Relaxed structures from a DFT study of Hf on Sc's site at the antiphase boundary on (111) in Al3Sc (Pm-3m)

They can include metastable forms and reference structures, such as a clean host or a free molecule. Learned potentials proposed many of the starting structures, and made any amorphous part.

A guest at one site (Al90HfSc29), relaxed in r2SCAN:
120
Lattice="8.6692 -5.0052 0 0 10.0104 0 -1.3245 -0.7647 23.8138" pbc="T T T"
Sc 5.72 -3.372 1.201
Al 1.385 -0.869 1.204
Al 4.274 -0.869 1.204
Al 7.164 -0.87 1.204
Al -0.06 1.634 1.204
Sc 2.83 1.634 1.201
Al 5.719 1.633 1.203
Al 1.384 4.136 1.204
Al 4.274 4.136 1.203
Al 7.164 4.136 1.204
Sc -0.06 6.639 1.201
Al 2.829 6.639 1.204
Al 7.159 -4.206 3.573
Sc 2.826 -1.705 3.557
Al 5.717 -1.709 3.572
Al 1.385 0.8 3.569
Al 4.269 0.799 3.572
Al 7.165 0.799 3.569
Sc -0.063 3.3 3.557
Al 2.827 3.298 3.572
Sc 5.716 3.3 3.553
Al 1.379 5.805 3.572
Al 4.275 5.805 3.569
Al -0.063 8.302 3.573
Al 4.273 -2.535 5.929
Al 7.173 -2.532 5.932
Sc -0.064 -0.037 5.948
Al 2.829 -0.037 5.931
Sc 5.718 -0.034 5.946
Al 1.383 2.468 5.931
Al 4.284 2.473 5.929
Al 7.161 2.468 5.926
Al -0.059 4.968 5.929
Sc 2.829 4.969 5.946
Al 5.718 4.967 5.926
Al 1.393 7.478 5.932
Sc 5.724 -3.372 8.304
Al 1.382 -0.863 8.303
Al 4.293 -0.862 8.301
Al 7.158 -0.867 8.303
Al -0.056 1.629 8.303
Sc 2.838 1.639 8.309
Al 5.722 1.625 8.292
Al 1.4 4.149 8.301
Al 4.268 4.143 8.292
Al 7.18 4.145 8.297
Sc -0.058 6.643 8.304
Al 2.828 6.633 8.303
Hf 5.742 3.315 10.549
Sc 2.851 -1.692 10.576
Sc -0.04 3.315 10.576
Al 1.399 0.808 10.721
Al 7.173 0.812 10.725
Al 4.289 5.806 10.725
Al 7.189 -4.198 10.78
Al 5.743 -1.695 10.776
Al 4.307 0.816 10.779
Al 2.86 3.322 10.779
Al 1.404 5.821 10.776
Al -0.041 8.325 10.78
Al 4.37 -2.49 13.08
Al 0.06 0.035 13.145
Al 2.933 0.019 13.082
Al 5.825 0.016 13.145
Al 1.483 2.531 13.082
Al 7.252 2.533 13.064
Al 0.029 5.03 13.08
Al 2.926 5.037 13.145
Al 5.82 5.014 13.064
Sc 7.265 -2.483 13.281
Sc 4.377 2.527 13.268
Sc 1.482 7.533 13.281
Al 5.843 1.698 15.548
Al 4.392 4.212 15.548
Sc 7.281 4.204 15.546
Al 5.825 -3.312 15.56
Al 1.505 -0.795 15.556
Sc 4.39 -0.807 15.552
Al 7.282 -0.796 15.556
Al 0.064 1.701 15.556
Al 2.937 1.696 15.553
Sc 1.497 4.205 15.552
Al 0.044 6.701 15.56
Al 2.951 6.705 15.556
Al 7.285 -4.135 17.927
Al 2.941 -1.64 17.925
Al 5.841 -1.636 17.927
Sc 1.508 0.87 17.913
Al 4.395 0.87 17.925
Sc 7.284 0.871 17.912
Al 0.051 3.367 17.925
Al 2.951 3.371 17.925
Al 5.83 3.366 17.92
Al 1.504 5.876 17.927
Sc 4.396 5.873 17.912
Al 0.061 8.377 17.927
Al 4.398 -2.463 20.284
Sc 7.288 -2.466 20.3
Al 0.06 0.034 20.287
Al 2.956 0.034 20.284
Al 5.839 0.035 20.287
Al 1.508 2.543 20.284
Sc 4.397 2.539 20.298
Al 7.287 2.542 20.283
Al 0.065 5.04 20.284
Al 2.949 5.039 20.287
Al 5.845 5.04 20.283
Sc 1.508 7.545 20.3
Al 5.84 -3.302 22.652
Al 1.506 -0.8 22.652
Sc 4.395 -0.8 22.655
Al 7.285 -0.799 22.652
Al 0.06 1.704 22.652
Al 2.95 1.703 22.651
Al 5.84 1.704 22.652
Sc 1.505 4.206 22.655
Al 4.395 4.205 22.652
Sc 7.285 4.206 22.655
Al 0.061 6.709 22.652
Al 2.95 6.709 22.652

A guest at one site (Al90HfSc29), relaxed in r2SCAN:
120
Lattice="8.6692 -5.0052 0 0 10.0104 0 -1.3245 -0.7647 23.8138" pbc="T T T"
Sc 5.72 -3.371 1.203
Al 1.386 -0.869 1.205
Al 4.274 -0.869 1.205
Al 7.165 -0.869 1.206
Al -0.06 1.635 1.205
Sc 2.83 1.634 1.201
Al 5.719 1.635 1.206
Al 1.384 4.136 1.205
Al 4.276 4.136 1.206
Al 7.164 4.136 1.207
Sc -0.059 6.639 1.203
Al 2.83 6.64 1.206
Al 7.159 -4.206 3.574
Sc 2.827 -1.702 3.562
Al 5.719 -1.708 3.574
Al 1.387 0.801 3.568
Al 4.268 0.8 3.572
Al 7.167 0.799 3.57
Sc -0.06 3.299 3.562
Al 2.827 3.296 3.572
Sc 5.714 3.299 3.563
Al 1.38 5.806 3.574
Al 4.276 5.807 3.57
Al -0.063 8.303 3.574
Al 4.271 -2.536 5.933
Al 7.174 -2.53 5.936
Sc -0.06 -0.035 5.944
Al 2.831 -0.039 5.933
Sc 5.72 -0.035 5.944
Al 1.382 2.471 5.933
Al 4.283 2.473 5.935
Al 7.164 2.471 5.933
Al -0.061 4.967 5.933
Sc 2.83 4.971 5.944
Al 5.722 4.968 5.933
Al 1.396 7.478 5.936
Sc 5.723 -3.369 8.307
Al 1.38 -0.861 8.303
Al 4.295 -0.855 8.303
Al 7.162 -0.867 8.303
Al -0.056 1.626 8.303
Hf 2.836 1.637 8.286
Al 5.72 1.624 8.304
Al 1.407 4.147 8.303
Al 4.267 4.142 8.304
Al 7.182 4.147 8.302
Sc -0.056 6.641 8.307
Al 2.831 6.636 8.303
Sc 2.851 -1.689 10.574
Sc -0.038 3.313 10.574
Sc 5.738 3.313 10.573
Al 1.401 0.809 10.706
Al 7.173 0.804 10.72
Al 4.283 5.81 10.72
Al 7.194 -4.191 10.774
Al 5.744 -1.686 10.771
Al 4.293 0.822 10.764
Al 2.858 3.307 10.764
Al 1.412 5.818 10.771
Al -0.033 8.325 10.774
Al 4.369 -2.481 13.077
Al 0.046 0.027 13.137
Al 2.922 0.018 13.068
Al 5.83 0.029 13.139
Al 1.477 2.521 13.068
Al 7.26 2.525 13.079
Al 0.036 5.024 13.077
Al 2.94 5.035 13.139
Al 5.817 5.024 13.079
Sc 7.26 -2.479 13.277
Sc 4.374 2.525 13.276
Sc 1.483 7.527 13.277
Sc 4.388 -0.801 15.545
Sc 1.501 4.201 15.545
Al 5.821 -3.312 15.556
Al 1.501 -0.797 15.552
Al 7.282 -0.795 15.553
Al 0.06 1.698 15.552
Al 2.931 1.692 15.551
Al 5.843 1.7 15.553
Al 4.393 4.21 15.553
Sc 7.278 4.202 15.55
Al 0.042 6.697 15.556
Al 2.952 6.704 15.553
Al 7.283 -4.134 17.925
Al 2.94 -1.639 17.922
Al 5.84 -1.635 17.925
Sc 1.505 0.869 17.91
Al 4.394 0.87 17.925
Sc 7.285 0.869 17.913
Al 0.05 3.366 17.922
Al 2.95 3.37 17.925
Al 5.83 3.366 17.922
Al 1.504 5.875 17.925
Sc 4.395 5.874 17.913
Al 0.061 8.374 17.925
Al 4.397 -2.462 20.284
Sc 7.287 -2.466 20.301
Al 0.059 0.034 20.287
Al 2.955 0.034 20.283
Al 5.838 0.034 20.287
Al 1.507 2.542 20.283
Sc 4.398 2.539 20.3
Al 7.287 2.542 20.284
Al 0.066 5.039 20.284
Al 2.948 5.039 20.287
Al 5.845 5.04 20.284
Sc 1.508 7.544 20.301
Al 5.84 -3.301 22.653
Al 1.506 -0.8 22.653
Sc 4.395 -0.799 22.656
Al 7.285 -0.8 22.653
Al 0.06 1.704 22.653
Al 2.951 1.704 22.653
Al 5.839 1.704 22.653
Sc 1.506 4.206 22.656
Al 4.395 4.205 22.653
Sc 7.285 4.206 22.656
Al 0.061 6.709 22.653
Al 2.95 6.709 22.653

A guest at one site (Al90HfSc29), relaxed in r2SCAN:
120
Lattice="8.6692 -5.0052 0 0 10.0104 0 -1.3245 -0.7647 23.8138" pbc="T T T"
Sc 5.722 -3.372 1.206
Al 1.383 -0.868 1.206
Al 4.275 -0.87 1.206
Al 7.165 -0.869 1.206
Al -0.06 1.632 1.206
Sc 2.828 1.633 1.206
Al 5.719 1.634 1.206
Al 1.384 4.137 1.206
Al 4.275 4.135 1.206
Al 7.166 4.137 1.206
Sc -0.06 6.642 1.206
Al 2.831 6.64 1.206
Al 7.159 -4.205 3.576
Sc 2.827 -1.704 3.558
Al 5.715 -1.71 3.576
Al 1.386 0.8 3.572
Al 4.268 0.802 3.576
Al 7.169 0.8 3.573
Sc -0.063 3.3 3.558
Al 2.829 3.295 3.576
Sc 5.717 3.301 3.558
Al 1.377 5.805 3.576
Al 4.277 5.808 3.573
Al -0.062 8.302 3.576
Al 4.273 -2.536 5.93
Al 7.172 -2.531 5.933
Hf -0.062 -0.036 5.946
Al 2.831 -0.037 5.929
Sc 5.718 -0.036 5.943
Al 1.383 2.47 5.929
Al 4.283 2.473 5.933
Al 7.162 2.467 5.929
Al -0.06 4.968 5.93
Sc 2.828 4.97 5.943
Al 5.717 4.969 5.929
Al 1.394 7.476 5.933
Sc 5.722 -3.37 8.305
Al 1.384 -0.867 8.299
Al 4.291 -0.862 8.296
Al 7.162 -0.866 8.298
Al -0.059 1.632 8.299
Sc 2.831 1.634 8.304
Al 5.717 1.628 8.298
Al 1.399 4.147 8.296
Al 4.268 4.137 8.298
Al 7.179 4.145 8.299
Sc -0.058 6.64 8.305
Al 2.831 6.635 8.298
Sc 2.848 -1.689 10.57
Sc -0.039 3.311 10.57
Sc 5.742 3.315 10.568
Al 1.398 0.807 10.72
Al 7.177 0.805 10.723
Al 4.286 5.813 10.723
Al 7.188 -4.192 10.772
Al 5.743 -1.691 10.773
Al 4.297 0.816 10.773
Al 2.855 3.314 10.773
Al 1.407 5.819 10.773
Al -0.036 8.321 10.772
Al 4.369 -2.48 13.078
Al 0.049 0.028 13.129
Al 2.927 0.019 13.079
Al 5.827 0.028 13.133
Al 1.48 2.526 13.079
Al 7.259 2.524 13.076
Al 0.037 5.023 13.078
Al 2.937 5.032 13.133
Al 5.816 5.024 13.076
Sc 7.263 -2.481 13.277
Sc 4.374 2.525 13.277
Sc 1.483 7.53 13.277
Sc 4.391 -0.802 15.548
Sc 1.501 4.204 15.548
Sc 7.281 4.204 15.545
Al 5.823 -3.312 15.554
Al 1.504 -0.795 15.552
Al 7.284 -0.794 15.552
Al 0.064 1.7 15.552
Al 2.933 1.693 15.554
Al 5.844 1.7 15.552
Al 4.394 4.211 15.552
Al 0.043 6.699 15.554
Al 2.954 6.705 15.552
Al 7.284 -4.135 17.925
Al 2.94 -1.639 17.922
Al 5.841 -1.635 17.926
Sc 1.506 0.87 17.912
Al 4.395 0.871 17.926
Sc 7.286 0.869 17.912
Al 0.051 3.366 17.922
Al 2.952 3.371 17.926
Al 5.831 3.366 17.922
Al 1.505 5.876 17.926
Sc 4.396 5.875 17.912
Al 0.061 8.376 17.925
Al 4.397 -2.462 20.285
Sc 7.288 -2.466 20.301
Al 0.06 0.035 20.288
Al 2.956 0.035 20.285
Al 5.839 0.034 20.288
Al 1.508 2.542 20.285
Sc 4.398 2.539 20.301
Al 7.287 2.542 20.284
Al 0.066 5.039 20.285
Al 2.949 5.04 20.288
Al 5.846 5.04 20.284
Sc 1.508 7.544 20.301
Al 5.84 -3.302 22.653
Al 1.506 -0.799 22.654
Sc 4.396 -0.799 22.658
Al 7.285 -0.799 22.654
Al 0.061 1.703 22.654
Al 2.951 1.704 22.654
Al 5.841 1.704 22.654
Sc 1.506 4.206 22.658
Al 4.396 4.206 22.654
Sc 7.285 4.206 22.657
Al 0.061 6.709 22.653
Al 2.951 6.709 22.654

A guest at one site (Al90HfSc29), relaxed in r2SCAN:
120
Lattice="8.6692 -5.0052 0 0 10.0104 0 -1.3245 -0.7647 23.8138" pbc="T T T"
Sc 5.72 -3.372 1.202
Al 1.383 -0.866 1.208
Al 4.278 -0.87 1.209
Al 7.161 -0.87 1.208
Al -0.058 1.631 1.208
Sc 2.83 1.634 1.201
Al 5.719 1.632 1.207
Al 1.386 4.14 1.209
Al 4.273 4.137 1.207
Al 7.165 4.137 1.207
Sc -0.061 6.639 1.202
Al 2.827 6.636 1.208
Al 7.159 -4.205 3.571
Sc 2.827 -1.705 3.556
Al 5.717 -1.709 3.571
Al 1.386 0.8 3.568
Al 4.268 0.799 3.571
Al 7.165 0.799 3.568
Sc -0.063 3.3 3.556
Al 2.826 3.297 3.571
Hf 5.716 3.3 3.554
Al 1.379 5.805 3.571
Al 4.275 5.806 3.568
Al -0.062 8.303 3.571
Al 4.276 -2.536 5.925
Al 7.17 -2.532 5.929
Sc -0.062 -0.036 5.941
Al 2.828 -0.034 5.925
Sc 5.718 -0.035 5.941
Al 1.384 2.466 5.925
Al 4.284 2.473 5.928
Al 7.162 2.47 5.925
Al -0.058 4.971 5.925
Sc 2.828 4.97 5.941
Al 5.72 4.967 5.925
Al 1.392 7.475 5.929
Sc 5.723 -3.371 8.301
Al 1.379 -0.865 8.301
Al 4.292 -0.859 8.298
Al 7.159 -0.866 8.3
Al -0.059 1.627 8.301
Sc 2.835 1.637 8.301
Al 5.72 1.632 8.3
Al 1.402 4.147 8.298
Al 4.273 4.138 8.3
Al 7.178 4.144 8.298
Sc -0.058 6.642 8.301
Al 2.83 6.633 8.3
Sc 2.851 -1.691 10.573
Sc -0.039 3.314 10.573
Sc 5.74 3.314 10.577
Al 1.397 0.806 10.721
Al 7.178 0.807 10.721
Al 4.288 5.812 10.721
Al 7.187 -4.19 10.774
Al 5.745 -1.69 10.774
Al 4.297 0.815 10.774
Al 2.855 3.314 10.774
Al 1.409 5.82 10.774
Al -0.035 8.319 10.774
Al 4.369 -2.48 13.078
Al 0.047 0.027 13.133
Al 2.926 0.018 13.078
Al 5.827 0.027 13.132
Al 1.479 2.525 13.078
Al 7.259 2.525 13.08
Al 0.037 5.024 13.078
Al 2.937 5.033 13.132
Al 5.816 5.024 13.08
Sc 7.263 -2.48 13.279
Sc 4.373 2.524 13.28
Sc 1.484 7.53 13.279
Sc 4.391 -0.802 15.549
Sc 1.501 4.204 15.549
Sc 7.281 4.204 15.549
Al 5.822 -3.312 15.555
Al 1.504 -0.794 15.553
Al 7.284 -0.794 15.553
Al 0.064 1.7 15.553
Al 2.933 1.693 15.556
Al 5.844 1.7 15.553
Al 4.394 4.211 15.553
Al 0.043 6.698 15.555
Al 2.954 6.705 15.553
Al 7.285 -4.135 17.927
Al 2.941 -1.639 17.923
Al 5.841 -1.634 17.927
Sc 1.506 0.87 17.913
Al 4.395 0.87 17.927
Sc 7.285 0.869 17.913
Al 0.051 3.367 17.923
Al 2.951 3.371 17.927
Al 5.831 3.367 17.923
Al 1.505 5.875 17.927
Sc 4.396 5.875 17.913
Al 0.062 8.376 17.927
Al 4.397 -2.462 20.285
Sc 7.288 -2.466 20.303
Al 0.06 0.035 20.289
Al 2.957 0.034 20.285
Al 5.838 0.034 20.289
Al 1.508 2.543 20.285
Sc 4.398 2.539 20.302
Al 7.287 2.543 20.285
Al 0.066 5.039 20.285
Al 2.949 5.039 20.289
Al 5.846 5.039 20.285
Sc 1.508 7.544 20.303
Al 5.84 -3.301 22.654
Al 1.505 -0.799 22.654
Sc 4.395 -0.797 22.66
Al 7.286 -0.799 22.654
Al 0.061 1.703 22.654
Al 2.952 1.705 22.653
Al 5.838 1.705 22.653
Sc 1.507 4.205 22.66
Al 4.396 4.203 22.653
Sc 7.283 4.205 22.66
Al 0.061 6.708 22.654
Al 2.951 6.709 22.654

A guest at one site (Al90HfSc29), relaxed in r2SCAN:
120
Lattice="8.6692 -5.0052 0 0 10.0104 0 -1.3245 -0.7647 23.8138" pbc="T T T"
Sc 5.719 -3.371 1.201
Al 1.384 -0.87 1.204
Al 4.275 -0.87 1.204
Al 7.164 -0.869 1.204
Al -0.061 1.633 1.204
Hf 2.829 1.634 1.199
Al 5.72 1.634 1.204
Al 1.384 4.137 1.204
Al 4.275 4.136 1.204
Al 7.164 4.136 1.204
Sc -0.06 6.639 1.201
Al 2.829 6.639 1.204
Al 7.16 -4.209 3.567
Sc 2.827 -1.704 3.554
Al 5.719 -1.706 3.567
Al 1.385 0.8 3.564
Al 4.269 0.8 3.567
Al 7.164 0.797 3.564
Sc -0.063 3.3 3.554
Al 2.827 3.298 3.567
Sc 5.716 3.3 3.554
Al 1.382 5.806 3.567
Al 4.272 5.806 3.564
Al -0.065 8.305 3.567
Al 4.272 -2.537 5.927
Al 7.173 -2.531 5.93
Sc -0.059 -0.034 5.938
Al 2.829 -0.033 5.927
Sc 5.716 -0.034 5.937
Al 1.386 2.467 5.927
Al 4.282 2.472 5.931
Al 7.162 2.47 5.927
Al -0.061 4.968 5.927
Sc 2.828 4.968 5.937
Al 5.72 4.968 5.927
Al 1.394 7.478 5.93
Sc 5.723 -3.37 8.303
Al 1.379 -0.866 8.301
Al 4.292 -0.859 8.298
Al 7.16 -0.866 8.3
Al -0.06 1.627 8.301
Sc 2.833 1.635 8.305
Al 5.72 1.628 8.3
Al 1.402 4.146 8.298
Al 4.27 4.14 8.3
Al 7.181 4.146 8.298
Sc -0.057 6.641 8.303
Al 2.83 6.633 8.3
Sc 2.851 -1.691 10.574
Sc -0.039 3.314 10.574
Sc 5.74 3.314 10.575
Al 1.397 0.806 10.722
Al 7.177 0.807 10.721
Al 4.287 5.812 10.721
Al 7.187 -4.19 10.774
Al 5.745 -1.691 10.774
Al 4.298 0.815 10.774
Al 2.855 3.314 10.774
Al 1.408 5.82 10.774
Al -0.035 8.319 10.774
Al 4.369 -2.48 13.079
Al 0.048 0.027 13.133
Al 2.926 0.019 13.079
Al 5.827 0.027 13.132
Al 1.48 2.525 13.079
Al 7.259 2.525 13.08
Al 0.037 5.024 13.079
Al 2.937 5.033 13.132
Al 5.816 5.024 13.08
Sc 7.263 -2.48 13.28
Sc 4.373 2.525 13.28
Sc 1.483 7.53 13.28
Sc 4.392 -0.801 15.549
Sc 1.502 4.204 15.549
Sc 7.281 4.204 15.549
Al 5.822 -3.312 15.557
Al 1.505 -0.794 15.554
Al 7.284 -0.794 15.554
Al 0.064 1.7 15.554
Al 2.934 1.694 15.557
Al 5.844 1.7 15.554
Al 4.395 4.211 15.554
Al 0.043 6.698 15.557
Al 2.954 6.705 15.554
Al 7.284 -4.134 17.928
Al 2.94 -1.639 17.924
Al 5.841 -1.635 17.928
Sc 1.506 0.87 17.915
Al 4.395 0.871 17.928
Sc 7.285 0.87 17.916
Al 0.051 3.366 17.924
Al 2.952 3.37 17.928
Al 5.831 3.366 17.924
Al 1.505 5.876 17.928
Sc 4.396 5.875 17.916
Al 0.062 8.375 17.928
Al 4.398 -2.462 20.286
Sc 7.29 -2.467 20.306
Al 0.061 0.035 20.289
Al 2.954 0.035 20.285
Al 5.839 0.034 20.29
Al 1.508 2.541 20.285
Sc 4.396 2.538 20.306
Al 7.286 2.543 20.286
Al 0.067 5.04 20.286
Al 2.949 5.04 20.29
Al 5.845 5.039 20.286
Sc 1.508 7.547 20.306
Al 5.841 -3.299 22.656
Al 1.506 -0.8 22.656
Sc 4.395 -0.799 22.657
Al 7.283 -0.802 22.656
Al 0.06 1.704 22.656
Al 2.951 1.704 22.656
Al 5.839 1.707 22.657
Sc 1.505 4.205 22.657
Al 4.397 4.203 22.657
Sc 7.286 4.206 22.656
Al 0.064 6.708 22.656
Al 2.947 6.708 22.656
